Relaxed point defects in PdTa2S6 (C2/m)

Each is one defect in a periodic cell, named by the atoms that it adds and removes. Nearby atoms may have rearranged, and its site needn't be the most stable one. Unless it was free, the lattice is the bulk crystal's, which may come from another functional.

Ta in place of one S atom (Pd6S35Ta13, charge +3), loosely relaxed in r2SCAN+rVV10:
54
Lattice="0 -9.8355 0 -4.3476 0 8.9963 -7.5454 0 -9.0137" pbc="T T T"
S -8.434 -6.661 -6.902
S -8.437 -3.183 -6.902
Ta -6.52 -8.094 -6.386
Ta -6.643 -4.914 -6.409
Ta -6.53 -1.738 -6.378
S -5.469 -6.536 -4.893
S -5.474 -3.304 -4.889
S -5.551 -0.002 -4.88
S -8.022 -8.216 -4.284
S -8.037 -1.645 -4.265
S -7.98 -4.931 -4.179
Ta -9.828 0 -4.134
Ta -6.877 -6.561 -2.652
Ta -6.886 -3.288 -2.651
Ta -6.92 -0.011 -2.662
S -5.101 -8.195 -2.219
S -5.086 -4.922 -2.177
S -5.103 -1.654 -2.216
S -10.879 -0.004 -2.092
S -8.03 -8.193 -1.175
S -1.994 -6.567 -1.182
S -8.008 -4.922 -1.17
S -1.996 -3.291 -1.182
S -8.037 -1.646 -1.168
S -2.006 -0.007 -1.192
Pd -5.978 -8.219 -0.048
Pd -11.852 -6.64 -0.044
Pd -5.974 -4.898 -0.03
Pd -11.854 -3.194 -0.043
Pd -5.979 -1.625 -0.043
Pd -0.093 -0.01 0.134
S -3.93 -8.187 1.073
S -9.814 -6.52 1.11
S -3.915 -4.911 1.066
S -9.813 -3.3 1.116
S -3.923 -1.629 1.073
S -9.981 -0.003 1.186
S -6.846 -8.19 2.146
S -6.858 -4.907 2.134
S -6.84 -1.635 2.152
Ta -5.042 -9.824 2.545
Ta -5.05 -6.515 2.548
Ta -5.035 -3.299 2.551
S -3.884 -4.914 4.047
S -3.815 -8.151 4.07
S -3.828 -1.67 4.075
S -6.288 -9.83 4.83
S -6.327 -6.577 4.832
S -6.325 -3.26 4.829
Ta -5.215 -4.933 6.321
Ta -5.228 -8.186 6.355
Ta -5.241 -1.67 6.355
S -3.399 -6.548 6.818
S -3.406 -3.271 6.82

Ta in place of one S atom (Pd6S35Ta13, charge +5), relaxed in r2SCAN+rVV10:
54
Lattice="0 -9.8355 0 -4.3476 0 8.9963 -7.5454 0 -9.0137" pbc="T T T"
Pd -7.53 -3.212 -8.989
S -8.562 -6.496 -6.88
S -8.564 -3.334 -6.873
S -8.405 0.001 -6.937
Ta -6.834 -8.079 -6.402
Ta -6.67 -4.909 -6.355
Ta -6.83 -1.744 -6.401
S -5.146 -9.832 -5.735
S -5.609 -6.558 -4.851
S -5.62 -3.271 -4.844
S -8.056 -4.918 -4.154
S -8.018 -8.237 -4.137
S -8.02 -1.588 -4.13
Ta -7.121 -9.834 -2.554
Ta -6.977 -6.515 -2.628
Ta -6.987 -3.322 -2.624
S -10.823 -9.821 -2.169
S -5.26 -8.244 -2.199
S -5.147 -4.912 -2.187
S -5.263 -1.59 -2.194
S -1.985 -6.588 -1.157
S -1.991 -3.289 -1.154
S -8.072 -4.919 -1.101
S -8.263 -8.256 -0.994
S -8.246 -1.57 -0.97
S -1.707 -0.021 -0.994
Pd -6.12 -8.221 -0.007
Pd -11.868 -6.617 0.002
Pd -6.008 -4.909 0.004
Pd -6.106 -1.607 0.002
Pd -11.431 -9.834 0.132
Ta -8.482 -9.821 1.052
S -4.059 -8.175 1.094
S -3.953 -4.899 1.112
S -4.047 -1.622 1.107
S -9.849 -6.6 1.171
S -9.857 -3.22 1.168
S -6.979 -8.192 2.158
S -6.857 -4.902 2.2
S -6.984 -1.613 2.156
Ta -5.05 -9.815 2.675
Ta -5.008 -6.49 2.668
Ta -5.009 -3.309 2.669
S -3.885 -8.188 4.085
S -3.821 -4.907 4.094
S -3.898 -1.632 4.092
S -6.357 -9.829 4.93
S -6.362 -6.564 4.872
S -6.368 -3.265 4.878
Ta -5.242 -4.935 6.331
Ta -5.162 -8.213 6.373
Ta -5.171 -1.661 6.373
S -3.398 -6.534 6.856
S -3.402 -3.284 6.862

Ta in place of one S atom (Pd6S35Ta13, charge +7), loosely relaxed in r2SCAN+rVV10:
54
Lattice="0 -9.8355 0 -4.3476 0 8.9963 -7.5454 0 -9.0137" pbc="T T T"
S -8.401 -0.086 -6.923
S -8.55 -3.324 -6.82
Ta -6.688 -1.798 -6.755
Ta -6.72 -4.994 -6.533
Ta -6.887 -8.099 -6.398
S -5.059 -3.484 -5.517
S -5.614 -6.596 -4.953
Ta -4.328 -1.516 -4.55
S -6.962 -1.552 -4.307
S -7.834 -4.764 -4.179
S -7.945 -8.287 -4.096
Ta -6.865 -6.53 -2.657
Ta -6.743 -3.338 -2.568
Ta -6.836 -9.712 -2.486
S -5.027 -8.153 -2.216
S -4.985 -4.903 -2.209
S -4.858 -1.545 -2.189
S -7.969 -4.898 -1.175
S -2.226 -3.218 -1.184
S -8.003 -8.137 -1.104
S -2.169 -6.515 -1.108
S -7.884 -1.642 -1.149
S -1.945 -9.783 -1.048
Pd -11.775 -9.751 -0.081
Pd -0.204 -3.164 -0.054
Pd -5.918 -8.15 -0.018
Pd -0.153 -6.652 0.039
Pd -5.905 -4.874 -0.035
Pd -5.81 -1.61 0.007
S -9.977 -3.377 0.783
S -9.954 -6.717 1.07
S -3.906 -8.113 1.159
S -3.898 -4.84 1.154
S -3.834 -1.551 1.211
S -6.807 -8.139 2.114
S -6.807 -4.877 2.094
S -6.743 -1.623 2.096
S -1.106 -6.539 2.211
S -9.386 -0.007 2.636
Ta -4.992 -9.73 2.666
Ta -5.024 -6.462 2.671
Ta -4.97 -3.208 2.667
S -3.981 -8.136 4.208
S -3.995 -4.852 4.231
S -3.931 -1.569 4.206
S -6.694 -9.793 4.788
S -6.553 -6.492 4.83
S -6.636 -3.142 4.761
Ta -5.426 -8.088 6.336
Ta -5.484 -4.881 6.347
Ta -5.404 -1.61 6.318
S -3.599 -9.76 6.754
S -3.646 -3.232 6.799
S -3.639 -6.479 6.885

Ta in place of one S atom (Pd6S35Ta13, charge -1), loosely relaxed in r2SCAN+rVV10:
54
Lattice="0 -9.8355 0 -4.3476 0 8.9963 -7.5454 0 -9.0137" pbc="T T T"
S -8.377 -6.514 -6.862
S -8.343 -3.286 -6.834
S -8.375 -0.049 -6.833
Ta -6.571 -8.236 -6.547
Ta -6.537 -4.982 -6.433
Ta -6.551 -1.669 -6.391
S -5.234 -6.662 -4.909
S -5.396 -3.259 -4.906
Ta -4.912 -9.053 -4.496
S -7.552 -8.353 -4.244
S -7.831 -5.02 -4.192
S -7.845 -1.66 -4.154
Ta -6.723 -6.628 -2.663
Ta -6.787 -3.372 -2.674
Ta -6.828 -0.124 -2.554
S -4.887 -8.233 -2.199
S -4.997 -1.652 -2.172
S -4.961 -4.93 -2.14
S -7.945 -8.22 -1.233
S -7.942 -5.027 -1.245
S -7.981 -1.812 -1.174
S -2.031 -9.81 -1.091
S -2.068 -6.526 -1.104
S -2.062 -3.268 -1.085
Pd -5.958 -8.204 0.022
Pd -5.947 -4.937 -0.013
Pd -11.875 -3.264 -0.024
Pd -5.962 -1.704 -0.005
Pd -11.848 -0.037 -0.021
S -9.793 -6.558 1.008
S -9.811 -3.32 1.078
S -9.739 -0.057 1.135
S -3.973 -8.161 1.236
S -3.96 -4.9 1.211
S -3.975 -1.612 1.216
S -6.917 -4.895 2.12
S -6.937 -1.636 2.122
S -6.973 -8.194 2.194
Ta -5.172 -9.789 2.645
Ta -5.132 -6.524 2.659
Ta -5.127 -3.248 2.662
S -3.975 -4.893 4.137
S -4.039 -8.2 4.172
S -4.059 -1.584 4.17
S -6.726 -9.784 4.828
S -6.446 -6.509 4.898
S -6.49 -3.266 4.902
Ta -5.33 -8.146 6.387
Ta -5.309 -4.894 6.381
Ta -5.354 -1.645 6.391
S -3.496 -6.554 6.783
S -3.507 -3.241 6.8
S -3.534 0 6.77
Pd -4.342 -6.52 8.963

Ta in place of one S atom (Pd6S35Ta13, charge +2, atomic moments summing to 0.6 μB), loosely relaxed in r2SCAN+rVV10:
54
Lattice="0 -9.8355 0 -4.3476 0 8.9963 -7.5454 0 -9.0137" pbc="T T T"
S -8.44 -6.659 -6.909
S -8.453 -3.181 -6.906
Ta -6.533 -8.131 -6.379
Ta -6.663 -4.909 -6.403
Ta -6.562 -1.683 -6.385
S -5.489 -6.541 -4.894
S -5.506 -3.288 -4.897
S -5.551 -0.004 -4.862
S -8.025 -8.201 -4.276
S -8.031 -1.656 -4.258
S -7.987 -4.928 -4.165
Ta -9.797 0 -4.166
Ta -6.875 -6.561 -2.65
Ta -6.915 -0.005 -2.664
Ta -6.878 -3.285 -2.647
S -5.096 -8.196 -2.214
S -5.082 -4.925 -2.176
S -5.095 -1.654 -2.216
S -8.03 -8.195 -1.174
S -2.004 -6.572 -1.197
S -8.001 -4.923 -1.159
S -2.01 -3.293 -1.194
S -8.031 -1.646 -1.172
S -1.988 -0.008 -1.182
Pd -11.863 -6.614 -0.051
Pd -5.976 -8.226 -0.044
Pd -5.964 -4.902 -0.027
Pd -11.87 -3.219 -0.046
Pd -5.973 -1.624 -0.044
Pd -0.053 -9.817 0.109
S -3.922 -8.188 1.072
S -9.839 -6.517 1.119
S -3.904 -4.913 1.07
S -9.842 -3.287 1.13
S -3.912 -1.63 1.072
S -9.943 -9.828 1.181
S -6.854 -4.909 2.135
S -6.839 -8.199 2.15
S -6.832 -1.635 2.152
Ta -5.049 -6.52 2.548
Ta -5.025 -9.827 2.556
Ta -5.029 -3.295 2.551
S -3.891 -4.917 4.049
S -3.822 -8.147 4.074
S -3.835 -1.682 4.087
S -6.289 -9.832 4.834
S -6.325 -6.584 4.833
S -6.329 -3.264 4.828
Ta -5.215 -4.934 6.323
Ta -5.217 -8.189 6.36
Ta -5.243 -1.674 6.357
S -3.397 -6.554 6.814
S -3.41 -3.28 6.823
S -3.331 -0.021 6.881

Ta in place of one S atom (Pd6S35Ta13, charge +4, atomic moments summing to 0.7 μB), loosely relaxed in r2SCAN+rVV10:
54
Lattice="0 -9.8355 0 -4.3476 0 8.9963 -7.5454 0 -9.0137" pbc="T T T"
S -8.429 -6.668 -6.903
S -8.431 -3.182 -6.901
Ta -6.513 -8.089 -6.374
Ta -6.641 -4.918 -6.417
Ta -6.521 -1.743 -6.373
S -5.466 -6.531 -4.89
S -5.476 -3.312 -4.892
S -5.561 -0.006 -4.874
S -8.044 -8.219 -4.273
S -8.054 -1.635 -4.261
S -7.993 -4.928 -4.181
Ta -9.865 -9.833 -4.13
Ta -6.879 -6.542 -2.66
Ta -6.891 -3.301 -2.656
Ta -6.884 -0.005 -2.646
S -5.089 -8.193 -2.213
S -5.081 -4.924 -2.184
S -5.093 -1.666 -2.217
S -10.886 -0.007 -2.081
S -8.014 -8.184 -1.182
S -1.994 -6.566 -1.178
S -8.007 -4.921 -1.172
S -1.998 -3.293 -1.178
S -8.015 -1.648 -1.173
S -1.999 -0.009 -1.176
Pd -5.978 -8.21 -0.045
Pd -11.85 -6.65 -0.044
Pd -5.973 -4.901 -0.038
Pd -11.852 -3.19 -0.043
Pd -5.973 -1.628 -0.043
Pd -0.073 -0.006 0.142
S -3.938 -8.184 1.076
S -9.811 -6.525 1.107
S -3.917 -4.912 1.059
S -9.811 -3.301 1.113
S -3.926 -1.634 1.075
S -9.962 -9.832 1.197
S -6.849 -8.185 2.142
S -6.864 -4.905 2.124
S -6.843 -1.632 2.142
Ta -5.059 -9.828 2.541
Ta -5.053 -6.507 2.545
Ta -5.038 -3.309 2.544
S -3.883 -4.913 4.041
S -3.818 -8.149 4.064
S -3.832 -1.67 4.066
S -6.295 -9.829 4.831
S -6.325 -6.573 4.829
S -6.321 -3.26 4.823
Ta -5.215 -4.932 6.324
Ta -5.241 -8.185 6.356
Ta -5.247 -1.678 6.359
S -3.403 -6.551 6.817
S -3.406 -3.27 6.818

Ta in place of one S atom (Pd6S35Ta13, charge +6, atomic moments summing to 0.7 μB), relaxed in r2SCAN+rVV10:
54
Lattice="0 -9.8355 0 -4.3476 0 8.9963 -7.5454 0 -9.0137" pbc="T T T"
Pd -7.529 -9.801 -8.987
S -8.461 -0.082 -6.859
S -8.526 -3.298 -6.838
Ta -6.67 -1.737 -6.783
Ta -6.713 -4.976 -6.545
Ta -6.901 -8.109 -6.448
S -5.05 -3.474 -5.53
S -5.62 -6.594 -4.98
Ta -4.329 -1.527 -4.549
S -6.966 -1.548 -4.319
S -7.831 -4.756 -4.193
S -7.925 -8.286 -4.118
Ta -6.863 -6.527 -2.677
Ta -6.748 -3.33 -2.58
Ta -6.83 -9.711 -2.503
S -5.025 -8.145 -2.225
S -4.99 -4.9 -2.217
S -4.87 -1.549 -2.184
S -7.971 -4.895 -1.187
S -2.22 -3.221 -1.193
S -7.894 -1.633 -1.166
S -2.045 -9.774 -1.097
S -8.001 -8.132 -1.123
S -2.169 -6.519 -1.116
Pd -0.199 -3.187 -0.066
Pd -5.919 -8.147 -0.026
Pd -0.16 -6.615 0.041
Pd -5.91 -4.877 -0.04
Pd -5.829 -1.604 0.007
S -9.971 -3.353 0.771
S -9.959 -6.699 1.051
S -3.904 -4.848 1.15
S -3.908 -8.122 1.156
S -3.849 -1.558 1.201
S -6.802 -8.15 2.113
S -6.804 -4.892 2.097
S -6.753 -1.629 2.107
S -1.108 -6.516 2.213
S -9.374 -9.794 2.738
Ta -4.989 -9.741 2.671
Ta -5.018 -6.476 2.674
Ta -4.972 -3.214 2.667
S -3.975 -8.155 4.213
S -3.985 -4.863 4.221
S -3.927 -1.582 4.201
S -6.654 -9.802 4.8
S -6.53 -6.51 4.838
S -6.602 -3.139 4.772
Ta -5.468 -4.891 6.345
Ta -5.37 -1.595 6.349
Ta -5.404 -8.124 6.359
S -3.558 -9.783 6.838
S -3.629 -3.25 6.792
S -3.631 -6.49 6.895
